Relaxed crystal structures

Ba13Bi11O36 (P-1), relaxed in r2SCAN:
{"group": "P-1", "cell": {"a": 10.69, "b": 10.795, "c": 10.73, "alpha": 59.56, "beta": 70.15, "gamma": 80.05}, "sites": [["Ba", "1a", 0, 0, 0], ["Ba", "2i", 0.1238, 0.6632, 0.2953], ["Ba", "2i", 0.1256, 0.337, 0.9496], ["Ba", "2i", 0.1228, 0.9909, 0.6239], ["Ba", "2i", 0.3727, 0.6668, 0.5449], ["Ba", "2i", 0.3785, 0.3375, 0.2068], ["Ba", "2i", 0.3777, 0.0047, 0.8738], ["Bi", "1f", 0.5, 0, 0.5], ["Bi", "2i", 0.0049, 0.3345, 0.3315], ["Bi", "2i", 0.2537, 0.0024, 0.2509], ["Bi", "2i", 0.2534, 0.3358, 0.576], ["Bi", "2i", 0.2502, 0.6615, 0.919], ["Bi", "2i", 0.4989, 0.6693, 0.1648], ["O", "2i", 0.1115, 0.4738, 0.646], ["O", "2i", 0.1443, 0.6831, 0.7704], ["O", "2i", 0.1259, 0.8246, 0.4285], ["O", "2i", 0.137, 0.4699, 0.0968], ["O", "2i", 0.1512, 0.3713, 0.4194], ["O", "2i", 0.1169, 0.1392, 0.3255], ["O", "2i", 0.1383, 0.1582, 0.7362], ["O", "2i", 0.1089, 0.7769, 0.0011], ["O", "2i", 0.1617, 0.0426, 0.0954], ["O", "2i", 0.3885, 0.5284, 0.8457], ["O", "2i", 0.363, 0.8515, 0.7399], ["O", "2i", 0.3704, 0.5205, 0.4021], ["O", "2i", 0.3538, 0.3099, 0.7306], ["O", "2i", 0.3893, 0.8597, 0.1847], ["O", "2i", 0.3542, 0.9693, 0.4053], ["O", "2i", 0.3571, 0.6361, 0.0673], ["O", "2i", 0.3982, 0.206, 0.5003], ["O", "2i", 0.3883, 0.175, 0.0792]]}

Rb3Bi2ScO6 (P-3m1), relaxed in r2SCAN:
{"group": "P-3m1", "cell": {"a": 6.088, "c": 7.333}, "sites": [["Rb", "1a", 0, 0, 0], ["Rb", "2d", "1/3", "2/3", 0.3507], ["Bi", "2d", "1/3", "2/3", 0.8084], ["Sc", "1b", 0, 0, 0.5], ["O", "6i", 0.1635, 0.8365, 0.6739]]}

CsK2Bi2ScO6 (P-3), relaxed in r2SCAN:
{"group": "P-3", "cell": {"a": 6.022, "c": 7.658}, "sites": [["Sc", "1a", 0, 0, 0], ["Cs", "1b", 0, 0, 0.5], ["K", "2d", "1/3", "2/3", 0.8713], ["Bi", "2d", "1/3", "2/3", 0.296], ["O", "6g", 0.1924, 0.3292, 0.164]]}

CsRb2Bi2ScO6 (P-3m1), relaxed in r2SCAN:
{"group": "P-3m1", "cell": {"a": 6.102, "c": 7.679}, "sites": [["Cs", "1a", 0, 0, 0], ["Rb", "2d", "1/3", "2/3", 0.3538], ["Bi", "2d", "1/3", "2/3", 0.7926], ["Sc", "1b", 0, 0, 0.5], ["O", "6i", 0.164, 0.836, 0.6643]]}

Rb7Bi6ScHf2O18 (P-31m), relaxed in r2SCAN:
{"group": "P-31m", "cell": {"a": 10.447, "c": 7.472}, "sites": [["Sc", "1a", 0, 0, 0], ["Hf", "2c", "1/3", "2/3", 0], ["Rb", "1b", 0, 0, 0.5], ["Rb", "6k", 0.3303, 0, 0.8439], ["Bi", "6k", 0.3383, 0, 0.3019], ["O", "6k", 0.1644, 0, 0.1747], ["O", "12l", 0.498, 0.666, 0.1573]]}

Rb4Bi2Hf2O9 (R-3m), relaxed in r2SCAN:
{"group": "R-3m", "cell": {"a": 6.018, "c": 29.32}, "sites": [["Rb", "3a", 0, 0, 0], ["Rb", "3b", 0, 0, 0.5], ["Rb", "6c", 0, 0, 0.2553], ["Hf", "6c", 0, 0, 0.3707], ["Bi", "6c", 0, 0, 0.1178], ["O", "9e", 0.5, 0, 0], ["O", "18h", 0.1722, 0.8278, 0.0847]]}

Rb7Bi4Hf3TaO18 (Pm), relaxed in r2SCAN:
{"group": "Pm", "cell": {"a": 10.315, "b": 5.953, "c": 10.481, "beta": 109.53}, "sites": [["Rb", "1a", 0, 0, 0], ["Rb", "1b", 0.4977, 0.5, 0.0035], ["Rb", "1a", 0.4993, 0, 0.5011], ["Rb", "1a", 0.7438, 0, 0.2322], ["Rb", "1b", 0.2452, 0.5, 0.2397], ["Rb", "1a", 0.2519, 0, 0.7726], ["Rb", "1b", 0.7545, 0.5, 0.7613], ["Hf", "1a", 0.3716, 0, 0.1186], ["Ta", "1b", 0.8681, 0.5, 0.1074], ["Hf", "1a", 0.6247, 0, 0.8843], ["Hf", "1b", 0.1291, 0.5, 0.8898], ["Bi", "1a", 0.1028, 0, 0.3457], ["Bi", "1b", 0.6312, 0.5, 0.3529], ["Bi", "1a", 0.8871, 0, 0.653], ["Bi", "1b", 0.3741, 0.5, 0.6522], ["O", "1a", 0.5017, 0, 0.0033], ["O", "1b", 0.9922, 0.5, 0.0046], ["O", "2c", 0.2506, 0.2503, 0.0103], ["O", "2c", 0.7515, 0.2588, -0.0013], ["O", "1a", 0.2567, 0, 0.2632], ["O", "1b", 0.7501, 0.5, 0.2311], ["O", "2c", 0.9883, 0.2595, 0.2344], ["O", "2c", 0.5038, 0.2418, 0.2615], ["O", "1a", 0.741, 0, 0.7473], ["O", "1b", 0.2514, 0.5, 0.7668], ["O", "2c", 0.0032, 0.2536, 0.7634], ["O", "2c", 0.4994, 0.2416, 0.749]]}

Rb6BaBi4Hf4O18 (P2/m), relaxed in r2SCAN:
{"group": "P2/m", "cell": {"a": 10.355, "b": 5.98, "c": 10.495, "beta": 109.55}, "sites": [["Ba", "1a", 0, 0, 0], ["Rb", "1e", 0.5, 0.5, 0], ["Rb", "1g", 0.5, 0, 0.5], ["Rb", "2m", 0.7452, 0, 0.2305], ["Rb", "2n", 0.2464, 0.5, 0.2383], ["Hf", "2m", 0.3747, 0, 0.1173], ["Hf", "2n", 0.8697, 0.5, 0.1116], ["Bi", "2m", 0.1118, 0, 0.3526], ["Bi", "2n", 0.6264, 0.5, 0.3521], ["O", "1d", 0.5, 0, 0], ["O", "1b", 0, 0.5, 0], ["O", "4o", 0.2469, 0.2451, 0.0076], ["O", "2m", 0.2553, 0, 0.2569], ["O", "2n", 0.7485, 0.5, 0.2364], ["O", "4o", 0.9967, 0.2467, 0.2342], ["O", "4o", 0.5017, 0.2418, 0.2569]]}

Rb6BaBi4Hf4O18 (P2/m), relaxed in PBEsol:
{"group": "P2/m", "cell": {"a": 10.326, "b": 5.964, "c": 10.426, "beta": 109.65}, "sites": [["Ba", "1a", 0, 0, 0], ["Rb", "1e", 0.5, 0.5, 0], ["Rb", "1g", 0.5, 0, 0.5], ["Rb", "2m", 0.7448, 0, 0.2289], ["Rb", "2n", 0.2461, 0.5, 0.2373], ["Hf", "2m", 0.375, 0, 0.1185], ["Hf", "2n", 0.8701, 0.5, 0.1121], ["Bi", "2m", 0.1126, 0, 0.3545], ["Bi", "2n", 0.6276, 0.5, 0.3546], ["O", "1d", 0.5, 0, 0], ["O", "1b", 0, 0.5, 0], ["O", "4o", 0.2466, 0.245, 0.0081], ["O", "2m", 0.2569, 0, 0.2585], ["O", "2n", 0.7494, 0.5, 0.2371], ["O", "4o", 0.9969, 0.2472, 0.2343], ["O", "4o", 0.5019, 0.2407, 0.2586]]}

Rb6BaBi4Zr4O18 (P2/m), relaxed in r2SCAN:
{"group": "P2/m", "cell": {"a": 10.406, "b": 6.01, "c": 10.523, "beta": 109.58}, "sites": [["Ba", "1a", 0, 0, 0], ["Rb", "1e", 0.5, 0.5, 0], ["Rb", "1g", 0.5, 0, 0.5], ["Rb", "2m", 0.7449, 0, 0.23], ["Rb", "2n", 0.2463, 0.5, 0.238], ["Zr", "2m", 0.3749, 0, 0.1183], ["Zr", "2n", 0.8703, 0.5, 0.1128], ["Bi", "2m", 0.1119, 0, 0.3536], ["Bi", "2n", 0.6271, 0.5, 0.3535], ["O", "1d", 0.5, 0, 0], ["O", "1b", 0, 0.5, 0], ["O", "4o", 0.2466, 0.2446, 0.008], ["O", "2m", 0.2551, 0, 0.259], ["O", "2n", 0.7475, 0.5, 0.2368], ["O", "4o", 0.9975, 0.245, 0.2347], ["O", "4o", 0.5028, 0.2434, 0.2586]]}

CsRb5BaBi4Zr4O18 (P2/m), relaxed in r2SCAN:
{"group": "P2/m", "cell": {"a": 10.414, "b": 6.014, "c": 10.816, "beta": 109.03}, "sites": [["Ba", "1a", 0, 0, 0], ["Rb", "1e", 0.5, 0.5, 0], ["Cs", "1g", 0.5, 0, 0.5], ["Rb", "2m", 0.7429, 0, 0.2243], ["Rb", "2n", 0.2441, 0.5, 0.2316], ["Zr", "2m", 0.3734, 0, 0.1141], ["Zr", "2n", 0.8691, 0.5, 0.1094], ["Bi", "2m", 0.1085, 0, 0.3427], ["Bi", "2n", 0.6227, 0.5, 0.342], ["O", "1d", 0.5, 0, 0], ["O", "1b", 0, 0.5, 0], ["O", "4o", 0.2462, 0.2447, 0.007], ["O", "2m", 0.2508, 0, 0.2489], ["O", "2n", 0.7457, 0.5, 0.2304], ["O", "4o", 0.9951, 0.2452, 0.2283], ["O", "4o", 0.4997, 0.2442, 0.2488]]}

Cs6BaBi4Zr4O18 (P2/m), relaxed in r2SCAN:
{"group": "P2/m", "cell": {"a": 10.566, "b": 6.11, "c": 10.947, "beta": 109.06}, "sites": [["Ba", "1a", 0, 0, 0], ["Cs", "1e", 0.5, 0.5, 0], ["Cs", "1g", 0.5, 0, 0.5], ["Cs", "2m", 0.7497, 0, 0.2416], ["Cs", "2n", 0.25, 0.5, 0.2484], ["Zr", "2m", 0.3714, 0, 0.1109], ["Zr", "2n", 0.8692, 0.5, 0.106], ["Bi", "2m", 0.1067, 0, 0.3339], ["Bi", "2n", 0.6202, 0.5, 0.3353], ["O", "1d", 0.5, 0, 0], ["O", "1b", 0, 0.5, 0], ["O", "4o", 0.2452, 0.2438, 0.0071], ["O", "2m", 0.2499, 0, 0.244], ["O", "2n", 0.7502, 0.5, 0.2314], ["O", "4o", 0.9948, 0.2444, 0.2217], ["O", "4o", 0.4986, 0.2424, 0.2471]]}

CsRb5BaBi4Zr4O18 (P2/m), relaxed in r2SCAN:
{"group": "P2/m", "cell": {"a": 10.462, "b": 6.044, "c": 10.347, "beta": 110.31}, "sites": [["Cs", "1a", 0, 0, 0], ["Rb", "1e", 0.5, 0.5, 0], ["Ba", "1g", 0.5, 0, 0.5], ["Rb", "2m", 0.7469, 0, 0.2322], ["Rb", "2n", 0.2446, 0.5, 0.2399], ["Zr", "2m", 0.3735, 0, 0.1171], ["Zr", "2n", 0.873, 0.5, 0.1152], ["Bi", "2m", 0.1092, 0, 0.3609], ["Bi", "2n", 0.6379, 0.5, 0.3642], ["O", "1d", 0.5, 0, 0], ["O", "1b", 0, 0.5, 0], ["O", "4o", 0.2568, 0.2501, 0.0117], ["O", "2m", 0.2672, 0, 0.2815], ["O", "2n", 0.7427, 0.5, 0.2341], ["O", "4o", 0.9946, 0.2535, 0.2487], ["O", "4o", 0.5096, 0.2381, 0.2795]]}

CsRb5BaBi4Zr4O18 (P3m1), relaxed in r2SCAN:
{"group": "P3m1", "cell": {"a": 6.043, "c": 18.745}, "sites": [["Zr", "1a", 0, 0, 0], ["Rb", "1c", "2/3", "1/3", 0.0627], ["O", "3d", 0.1641, 0.8359, 0.0704], ["Bi", "1b", "1/3", "2/3", 0.1247], ["Cs", "1a", 0, 0, 0.2169], ["Bi", "1c", "2/3", "1/3", 0.2964], ["O", "3d", 0.838, 0.162, 0.3473], ["Rb", "1b", "1/3", "2/3", 0.3642], ["Zr", "1a", 0, 0, 0.4247], ["Rb", "1c", "2/3", "1/3", 0.4838], ["O", "3d", 0.1628, 0.8372, 0.4843], ["Zr", "1b", "1/3", "2/3", 0.5471], ["Ba", "1a", 0, 0, 0.6085], ["O", "3d", 0.4994, 0.5006, 0.6131], ["Zr", "1c", "2/3", "1/3", 0.6711], ["Rb", "1b", "1/3", "2/3", 0.7329], ["O", "3d", 0.8306, 0.1694, 0.7433], ["Bi", "1a", 0, 0, 0.8007], ["Bi", "1c", "2/3", "1/3", 0.8757], ["O", "3d", 0.8351, 0.1649, 0.9397], ["Rb", "1b", "1/3", "2/3", 0.9402]]}

CsRb5BaBi4Zr4O18 (P2/m), relaxed in r2SCAN:
{"group": "P2/m", "cell": {"a": 10.455, "b": 6.037, "c": 18.838, "beta": 89.99}, "sites": [["Cs", "1a", 0, 0, 0], ["Cs", "1e", 0.5, 0.5, 0], ["Bi", "2m", 0.6669, 0, 0.0827], ["Bi", "2n", 0.1664, 0.5, 0.0846], ["O", "2m", 0.8336, 0, 0.1379], ["O", "2n", 0.3377, 0.5, 0.1364], ["O", "4o", 0.0805, 0.2442, 0.1363], ["O", "4o", 0.5838, 0.2512, 0.138], ["Rb", "2m", 0.3325, 0, 0.1487], ["Rb", "2n", 0.8342, 0.5, 0.1478], ["Zr", "2m", 0.0017, 0, 0.2111], ["Zr", "2n", 0.4985, 0.5, 0.2112], ["Ba", "2m", 0.6667, 0, 0.2718], ["Rb", "2n", 0.1669, 0.5, 0.2705], ["O", "2m", 0.1661, 0, 0.2691], ["O", "2n", 0.6664, 0.5, 0.2681], ["O", "4o", 0.9108, 0.2443, 0.2683], ["O", "4o", 0.4232, 0.2457, 0.2689], ["Zr", "2m", 0.3316, 0, 0.3329], ["Zr", "2n", 0.8353, 0.5, 0.3323], ["O", "2m", 0.5012, 0, 0.3967], ["O", "2n", 0.9969, 0.5, 0.3986], ["O", "4o", 0.253, 0.2456, 0.3995], ["O", "4o", 0.7481, 0.2486, 0.3956], ["Rb", "2m", 0.0008, 0, 0.3932], ["Rb", "2n", 0.4994, 0.5, 0.3936], ["Bi", "2m", 0.6668, 0, 0.4582], ["Bi", "2n", 0.1668, 0.5, 0.4568]]}
